Relaxed structures from a DFT study of the etch step (*Ge)SiCl3 → *GeCl + SiCl2(g) (SiCl2 leaving; once the site has reacted with 2 Cl2; Ge in place of three of the site's Si neighbours) on Si(100)-(2×1), with one Cl on each dimer atom

They can include metastable forms and reference structures, such as a clean host or a free molecule. Learned potentials proposed many of the starting structures, and made any amorphous part.

A slab (Cl10Ge3H16Si53), relaxed in r2SCAN+rVV10 with the first 32 atoms held:
82
Lattice="10.8715 0 0 0 10.8715 0 0 0 25" pbc="T T F"
H 0.805 0.805 6.004
H 6.24 0.804 6
H 1.913 1.913 6.004
H 7.35 1.914 6
H 3.523 3.523 6.004
H 8.958 3.522 6
H 4.63 4.63 6.004
H 10.068 4.632 6
H 0.804 6.24 6
H 6.241 6.241 6.004
H 1.914 7.35 6
H 7.348 7.348 6.004
H 3.522 8.958 6
H 8.959 8.959 6.004
H 4.632 10.068 6
H 10.066 10.066 6.004
Si 0 0 6.927
Si 5.436 0 6.927
Si 2.718 2.718 6.927
Si 8.154 2.718 6.927
Si 0 5.436 6.927
Si 5.436 5.436 6.927
Si 2.718 8.154 6.927
Si 8.154 8.154 6.927
Si 4.077 1.359 8.286
Si 9.513 1.359 8.286
Si 1.359 4.077 8.286
Si 6.795 4.077 8.286
Si 4.077 6.795 8.286
Si 9.513 6.795 8.286
Si 1.359 9.513 8.286
Si 6.795 9.513 8.286
Si 2.724 0.005 9.627
Si 8.13 0.026 9.638
Si 5.461 2.706 9.644
Si 2.697 5.444 9.646
Si 0.021 8.131 9.636
Si 5.431 8.146 9.623
Si 10.849 2.743 9.66
Si 8.174 5.413 9.667
Si 4.084 4.074 10.942
Si 9.511 9.515 10.908
Si 1.365 1.376 10.957
Si 6.782 6.784 10.964
Si 4.077 9.505 10.975
Si 6.809 1.382 11.074
Si 9.517 4.079 11.118
Si 1.343 6.771 11.063
Si 10.818 0.038 12.241
Si 8.198 8.13 12.245
Si 2.799 2.676 12.292
Si 5.359 5.472 12.305
Si 2.667 8.229 12.352
Si 5.481 10.782 12.359
Si 8.115 2.755 12.534
Si 0.05 5.404 12.525
Si 4.003 1.16 13.643
Si 1.222 9.546 13.644
Ge 4.091 6.952 13.743
Si 6.935 9.484 13.677
Si 9.585 1.347 13.774
Si 6.644 4.205 13.786
Si 9.449 6.81 13.752
Ge 1.574 3.996 13.858
Si 2.193 0.349 14.925
Si 10.343 8.644 14.912
Si 8.702 10.379 14.939
Si 0.563 2.14 15.011
Ge 5.218 2.649 15.031
Si 7.614 5.991 14.99
Si 5.993 7.794 14.955
Si 2.974 5.475 15.233
Cl 6.698 2.066 16.461
Cl 3.478 2.718 16.478
Cl 4.644 5.432 16.534
Cl 1.513 5.97 16.556
Cl 5.61 8.539 16.832
Cl 2.684 10.419 16.753
Cl 8.169 5.535 16.918
Cl 10.711 8.426 16.922
Cl 0.017 2.532 16.955
Cl 8.417 10.558 16.967

A slab (Cl12Ge3H16Si53), relaxed in r2SCAN+rVV10 with the first 32 atoms held:
84
Lattice="10.8715 0 0 0 10.8715 0 0 0 25" pbc="T T F"
H 0.805 0.805 6.004
H 6.24 0.804 6
H 1.913 1.913 6.004
H 7.35 1.914 6
H 3.523 3.523 6.004
H 8.958 3.522 6
H 4.63 4.63 6.004
H 10.068 4.632 6
H 0.804 6.24 6
H 6.241 6.241 6.004
H 1.914 7.35 6
H 7.348 7.348 6.004
H 3.522 8.958 6
H 8.959 8.959 6.004
H 4.632 10.068 6
H 10.066 10.066 6.004
Si 0 0 6.927
Si 5.436 0 6.927
Si 2.718 2.718 6.927
Si 8.154 2.718 6.927
Si 0 5.436 6.927
Si 5.436 5.436 6.927
Si 2.718 8.154 6.927
Si 8.154 8.154 6.927
Si 4.077 1.359 8.286
Si 9.513 1.359 8.286
Si 1.359 4.077 8.286
Si 6.795 4.077 8.286
Si 4.077 6.795 8.286
Si 9.513 6.795 8.286
Si 1.359 9.513 8.286
Si 6.795 9.513 8.286
Si 8.144 0.023 9.64
Si 5.458 2.709 9.649
Si 10.86 2.723 9.63
Si 8.107 5.447 9.626
Si 2.711 5.458 9.65
Si 0.052 8.126 9.641
Si 5.407 8.156 9.638
Si 2.744 10.847 9.669
Si 9.561 9.53 10.9
Si 1.394 1.402 10.968
Si 9.427 4.047 10.952
Si 4.13 4.132 10.955
Si 6.746 6.804 10.987
Si 6.78 1.347 11.065
Si 1.404 6.802 11.092
Si 4.052 9.427 11.083
Si 10.74 5.446 12.249
Si 8.169 8.2 12.197
Si 2.811 2.78 12.287
Si 0.059 10.861 12.261
Si 8.151 2.71 12.446
Si 5.396 5.466 12.41
Si 5.443 10.783 12.401
Si 2.769 8.09 12.614
Si 3.996 1.267 13.639
Ge 1.138 3.958 13.576
Si 9.456 6.861 13.604
Si 9.568 1.27 13.676
Si 6.82 4.19 13.745
Si 6.937 9.496 13.7
Si 1.322 9.546 13.782
Ge 4.207 6.748 14.132
Si 0.436 2.143 14.935
Ge 5.331 2.73 14.929
Si 10.357 8.605 14.882
Si 8.745 10.367 14.923
Si 2.192 0.51 14.965
Si 7.795 5.953 14.966
Si 6.207 7.762 15.045
Cl 1.233 5.667 15.071
Cl 3.482 3.554 15.857
Si 3.459 6.126 16.476
Cl 6.279 1.873 16.638
Cl 3.068 8.151 16.728
Cl 0.05 2.765 16.838
Cl 8.548 5.316 16.762
Cl 10.636 8.088 16.847
Cl 2.705 0.349 16.945
Cl 6.267 8.693 16.888
Cl 8.77 10.866 16.919
Cl 5.316 5.682 17.316
Cl 2.255 5.418 18.019

A slab (Cl12Ge3H16Si53), relaxed in r2SCAN+rVV10 with the first 32 atoms held:
84
Lattice="10.8715 0 0 0 10.8715 0 0 0 27.5" pbc="T T F"
H 0.805 0.805 6.004
H 6.24 0.804 6
H 1.913 1.913 6.004
H 7.35 1.914 6
H 3.523 3.523 6.004
H 8.958 3.522 6
H 4.63 4.63 6.004
H 10.068 4.632 6
H 0.804 6.24 6
H 6.241 6.241 6.004
H 1.914 7.35 6
H 7.348 7.348 6.004
H 3.522 8.958 6
H 8.959 8.959 6.004
H 4.632 10.068 6
H 10.066 10.066 6.004
Si 0 0 6.927
Si 5.436 0 6.927
Si 2.718 2.718 6.927
Si 8.154 2.718 6.927
Si 0 5.436 6.927
Si 5.436 5.436 6.927
Si 2.718 8.154 6.927
Si 8.154 8.154 6.927
Si 4.077 1.359 8.286
Si 9.513 1.359 8.286
Si 1.359 4.077 8.286
Si 6.795 4.077 8.286
Si 4.077 6.795 8.286
Si 9.513 6.795 8.286
Si 1.359 9.513 8.286
Si 6.795 9.513 8.286
Si 8.144 0.023 9.64
Si 5.459 2.709 9.649
Si 10.86 2.723 9.631
Si 8.107 5.447 9.626
Si 2.711 5.458 9.65
Si 0.052 8.126 9.641
Si 5.407 8.156 9.638
Si 2.744 10.847 9.669
Si 9.561 9.53 10.9
Si 1.394 1.401 10.969
Si 9.427 4.047 10.953
Si 4.13 4.132 10.955
Si 6.746 6.804 10.987
Si 6.78 1.347 11.065
Si 1.404 6.802 11.092
Si 4.052 9.428 11.083
Si 10.74 5.447 12.25
Si 8.169 8.199 12.198
Si 2.812 2.78 12.287
Si 0.059 10.86 12.261
Si 8.151 2.711 12.446
Si 5.397 5.466 12.41
Si 5.443 10.784 12.401
Si 2.769 8.09 12.614
Si 3.996 1.266 13.639
Ge 1.139 3.958 13.577
Si 9.456 6.861 13.605
Si 9.568 1.27 13.676
Si 6.82 4.19 13.746
Si 6.937 9.496 13.7
Si 1.321 9.546 13.782
Ge 4.207 6.747 14.131
Si 0.436 2.143 14.936
Ge 5.331 2.73 14.93
Si 10.356 8.606 14.882
Si 8.745 10.367 14.923
Si 2.192 0.51 14.965
Si 7.794 5.953 14.966
Si 6.206 7.762 15.046
Cl 1.233 5.667 15.073
Cl 3.479 3.554 15.855
Si 3.455 6.124 16.472
Cl 6.275 1.876 16.642
Cl 3.064 8.149 16.725
Cl 0.049 2.765 16.838
Cl 8.549 5.316 16.763
Cl 10.633 8.089 16.848
Cl 2.705 0.349 16.946
Cl 6.265 8.693 16.888
Cl 8.767 10.867 16.919
Cl 5.315 5.68 17.311
Cl 2.256 5.418 18.02

A slab (Cl10Ge3H16Si52), relaxed in r2SCAN+rVV10 with the first 32 atoms held:
81
Lattice="10.8715 0 0 0 10.8715 0 0 0 27.5" pbc="T T F"
H 0.805 0.805 6.004
H 6.24 0.804 6
H 1.913 1.913 6.004
H 7.35 1.914 6
H 3.523 3.523 6.004
H 8.958 3.522 6
H 4.63 4.63 6.004
H 10.068 4.632 6
H 0.804 6.24 6
H 6.241 6.241 6.004
H 1.914 7.35 6
H 7.348 7.348 6.004
H 3.522 8.958 6
H 8.959 8.959 6.004
H 4.632 10.068 6
H 10.066 10.066 6.004
Si 0 0 6.927
Si 5.436 0 6.927
Si 2.718 2.718 6.927
Si 8.154 2.718 6.927
Si 0 5.436 6.927
Si 5.436 5.436 6.927
Si 2.718 8.154 6.927
Si 8.154 8.154 6.927
Si 4.077 1.359 8.286
Si 9.513 1.359 8.286
Si 1.359 4.077 8.286
Si 6.795 4.077 8.286
Si 4.077 6.795 8.286
Si 9.513 6.795 8.286
Si 1.359 9.513 8.286
Si 6.795 9.513 8.286
Si 10.862 2.727 9.649
Si 2.704 5.444 9.639
Si 8.173 5.408 9.61
Si 0.019 8.128 9.638
Si 5.423 8.17 9.63
Si 2.723 0.023 9.67
Si 8.132 0.023 9.652
Si 5.452 2.693 9.654
Si 4.079 4.081 10.947
Si 6.847 6.814 10.892
Si 9.529 9.52 10.924
Si 1.386 1.441 11.025
Si 9.444 4.019 11.026
Si 4.085 9.516 11.04
Si 6.786 1.359 11.096
Si 1.334 6.747 11.051
Si 5.518 5.419 12.176
Si 0.003 0.011 12.257
Si 8.175 8.162 12.26
Si 2.752 2.84 12.418
Si 10.754 5.397 12.371
Si 2.685 8.163 12.38
Si 8.139 2.691 12.534
Si 5.436 10.851 12.475
Ge 4.339 6.923 13.555
Si 3.987 1.357 13.745
Si 9.459 6.82 13.709
Si 1.315 9.544 13.667
Si 6.926 9.493 13.741
Si 9.519 1.178 13.784
Si 6.743 4.203 13.756
Ge 1.045 3.925 13.856
Si 10.475 8.555 14.891
Si 2.231 0.387 14.966
Cl 3.653 5.465 15.023
Si 7.678 5.974 14.982
Si 6.054 7.743 14.957
Si 8.753 10.202 15.001
Si 0.416 1.955 15.052
Ge 5.328 2.789 15.111
Cl 0.734 5.257 15.623
Cl 6.932 1.649 16.032
Cl 5.361 8.144 16.839
Cl 0.229 8.16 16.807
Cl 4.235 3.206 16.939
Cl 8.117 5.441 16.913
Cl 2.805 10.708 16.854
Cl 10.804 2.293 17.01
Cl 8.487 10.191 17.05

A slab (Cl10Ge3H16Si52), relaxed in r2SCAN+rVV10 with the first 32 atoms held:
81
Lattice="10.8715 0 0 0 10.8715 0 0 0 27.5" pbc="T T F"
H 0.805 0.805 6.004
H 6.24 0.804 6
H 1.913 1.913 6.004
H 7.35 1.914 6
H 3.523 3.523 6.004
H 8.958 3.522 6
H 4.63 4.63 6.004
H 10.068 4.632 6
H 0.804 6.24 6
H 6.241 6.241 6.004
H 1.914 7.35 6
H 7.348 7.348 6.004
H 3.522 8.958 6
H 8.959 8.959 6.004
H 4.632 10.068 6
H 10.066 10.066 6.004
Si 0 0 6.927
Si 5.436 0 6.927
Si 2.718 2.718 6.927
Si 8.154 2.718 6.927
Si 0 5.436 6.927
Si 5.436 5.436 6.927
Si 2.718 8.154 6.927
Si 8.154 8.154 6.927
Si 4.077 1.359 8.286
Si 9.513 1.359 8.286
Si 1.359 4.077 8.286
Si 6.795 4.077 8.286
Si 4.077 6.795 8.286
Si 9.513 6.795 8.286
Si 1.359 9.513 8.286
Si 6.795 9.513 8.286
Si 10.856 2.73 9.63
Si 2.71 5.45 9.638
Si 0.026 8.135 9.638
Si 5.427 8.163 9.65
Si 2.746 10.85 9.611
Si 8.131 0.021 9.652
Si 5.461 2.702 9.654
Si 8.131 5.431 9.669
Si 1.34 1.306 10.892
Si 4.074 4.076 10.948
Si 9.507 9.497 10.926
Si 9.505 4.067 11.037
Si 6.714 6.768 11.024
Si 4.133 9.578 11.029
Si 6.795 1.367 11.096
Si 1.406 6.818 11.051
Si 2.736 2.636 12.176
Si 8.143 8.15 12.257
Si 10.866 10.851 12.262
Si 5.313 5.405 12.417
Si 10.857 5.467 12.374
Si 2.755 8.269 12.376
Si 5.463 0.013 12.535
Si 8.173 2.716 12.476
Ge 1.23 3.819 13.549
Si 9.537 1.232 13.744
Si 6.793 4.166 13.742
Si 9.48 6.836 13.666
Si 1.334 9.566 13.714
Si 3.949 1.41 13.756
Si 6.978 9.506 13.785
Ge 4.23 7.113 13.866
Si 10.468 8.546 14.892
Si 2.181 0.477 14.986
Si 0.417 2.107 14.96
Cl 2.689 4.55 14.994
Si 7.767 5.918 14.965
Si 8.827 10.274 15
Ge 5.363 2.827 15.111
Si 6.206 7.736 15.057
Cl 2.913 7.462 15.646
Cl 6.518 1.233 16.03
Cl 0.024 2.803 16.843
Cl 8.314 5.33 16.849
Cl 10.856 7.914 16.807
Cl 2.714 0.048 16.919
Cl 4.921 3.911 16.936
Cl 5.893 8.223 17.017
Cl 8.843 10.544 17.049

A slab (Cl10Ge3H16Si52), relaxed in r2SCAN+rVV10 with the first 32 atoms held:
81
Lattice="10.8715 0 0 0 10.8715 0 0 0 27.5" pbc="T T F"
H 0.805 0.805 6.004
H 6.24 0.804 6
H 1.913 1.913 6.004
H 7.35 1.914 6
H 3.523 3.523 6.004
H 8.958 3.522 6
H 4.63 4.63 6.004
H 10.068 4.632 6
H 0.804 6.24 6
H 6.241 6.241 6.004
H 7.348 7.348 6.004
H 1.914 7.35 6
H 3.522 8.958 6
H 8.959 8.959 6.004
H 4.632 10.068 6
H 10.066 10.066 6.004
Si 0 0 6.927
Si 5.436 0 6.927
Si 2.718 2.718 6.927
Si 8.154 2.718 6.927
Si 0 5.436 6.927
Si 5.436 5.436 6.927
Si 2.718 8.154 6.927
Si 8.154 8.154 6.927
Si 4.077 1.359 8.286
Si 9.513 1.359 8.286
Si 1.359 4.077 8.286
Si 6.795 4.077 8.286
Si 4.077 6.795 8.286
Si 9.513 6.795 8.286
Si 1.359 9.513 8.286
Si 6.795 9.513 8.286
Si 10.862 2.727 9.649
Si 2.704 5.444 9.638
Si 8.174 5.408 9.611
Si 0.019 8.128 9.638
Si 5.424 8.17 9.63
Si 2.723 0.023 9.67
Si 8.132 0.023 9.652
Si 5.452 2.693 9.654
Si 4.079 4.081 10.948
Si 6.848 6.815 10.892
Si 9.529 9.519 10.924
Si 1.386 1.44 11.025
Si 9.445 4.019 11.028
Si 4.086 9.517 11.039
Si 6.787 1.359 11.096
Si 1.335 6.747 11.052
Si 5.519 5.419 12.175
Si 0.004 0.011 12.257
Si 8.176 8.162 12.262
Si 2.753 2.839 12.418
Si 10.755 5.397 12.374
Si 2.686 8.165 12.378
Si 8.139 2.691 12.534
Si 5.437 10.851 12.473
Ge 4.342 6.927 13.552
Si 3.989 1.357 13.743
Si 9.459 6.82 13.711
Si 1.316 9.543 13.666
Si 6.926 9.494 13.743
Si 9.52 1.178 13.784
Si 6.743 4.204 13.755
Ge 1.047 3.926 13.86
Si 10.477 8.556 14.892
Si 2.233 0.386 14.964
Cl 3.64 5.469 15.012
Si 7.679 5.973 14.983
Si 6.054 7.743 14.959
Si 8.754 10.203 15.002
Si 0.418 1.953 15.051
Ge 5.327 2.789 15.109
Cl 0.727 5.252 15.633
Cl 6.929 1.654 16.038
Cl 5.362 8.138 16.843
Cl 0.231 8.162 16.809
Cl 4.228 3.214 16.931
Cl 8.116 5.442 16.915
Cl 2.81 10.706 16.85
Cl 10.805 2.285 17.01
Cl 8.486 10.193 17.051

A slab (Cl10Ge3H16Si52), relaxed in r2SCAN+rVV10 with the first 32 atoms held:
81
Lattice="10.8715 0 0 0 10.8715 0 0 0 27.5" pbc="T T F"
H 0.805 0.805 6.004
H 6.24 0.804 6
H 1.913 1.913 6.004
H 7.35 1.914 6
H 3.523 3.523 6.004
H 8.958 3.522 6
H 4.63 4.63 6.004
H 10.068 4.632 6
H 0.804 6.24 6
H 6.241 6.241 6.004
H 7.348 7.348 6.004
H 1.914 7.35 6
H 3.522 8.958 6
H 8.959 8.959 6.004
H 4.632 10.068 6
H 10.066 10.066 6.004
Si 0 0 6.927
Si 5.436 0 6.927
Si 2.718 2.718 6.927
Si 8.154 2.718 6.927
Si 0 5.436 6.927
Si 5.436 5.436 6.927
Si 2.718 8.154 6.927
Si 8.154 8.154 6.927
Si 4.077 1.359 8.286
Si 9.513 1.359 8.286
Si 1.359 4.077 8.286
Si 6.795 4.077 8.286
Si 4.077 6.795 8.286
Si 9.513 6.795 8.286
Si 1.359 9.513 8.286
Si 6.795 9.513 8.286
Si 2.704 5.441 9.637
Si 8.17 5.411 9.628
Si 0.018 8.124 9.642
Si 5.427 8.168 9.625
Si 2.712 0.041 9.653
Si 8.139 0.016 9.653
Si 5.458 2.687 9.652
Si 10.858 2.733 9.652
Si 4.064 4.056 10.938
Si 6.82 6.802 10.919
Si 9.52 9.503 10.937
Si 1.37 1.435 11.023
Si 4.097 9.557 10.989
Si 6.804 1.358 11.095
Si 9.469 4.036 11.051
Si 1.345 6.75 11.055
Si 5.477 5.388 12.196
Si 10.868 0.002 12.262
Si 8.171 8.135 12.28
Si 2.711 8.216 12.305
Si 2.726 2.835 12.413
Si 10.782 5.41 12.422
Si 8.158 2.691 12.534
Si 5.452 10.842 12.457
Ge 4.281 6.936 13.52
Si 1.33 9.53 13.65
Si 3.991 1.345 13.695
Si 6.749 4.194 13.747
Si 6.896 9.456 13.75
Si 9.53 1.179 13.801
Si 9.454 6.807 13.758
Ge 1.038 3.928 13.951
Cl 2.936 5.833 14.845
Si 2.274 0.356 14.943
Si 10.487 8.563 14.895
Si 7.648 5.962 15.007
Si 5.996 7.697 14.969
Si 8.733 10.19 15.001
Si 0.457 1.895 15.093
Ge 5.306 2.789 15.06
Cl 0.266 5.054 15.819
Cl 6.795 1.66 16.149
Cl 4.096 3.502 16.7
Cl 0.277 8.195 16.802
Cl 2.926 10.712 16.816
Cl 5.294 8.071 16.853
Cl 7.957 5.447 16.966
Cl 8.425 10.162 17.042
Cl 10.855 2.029 17.078
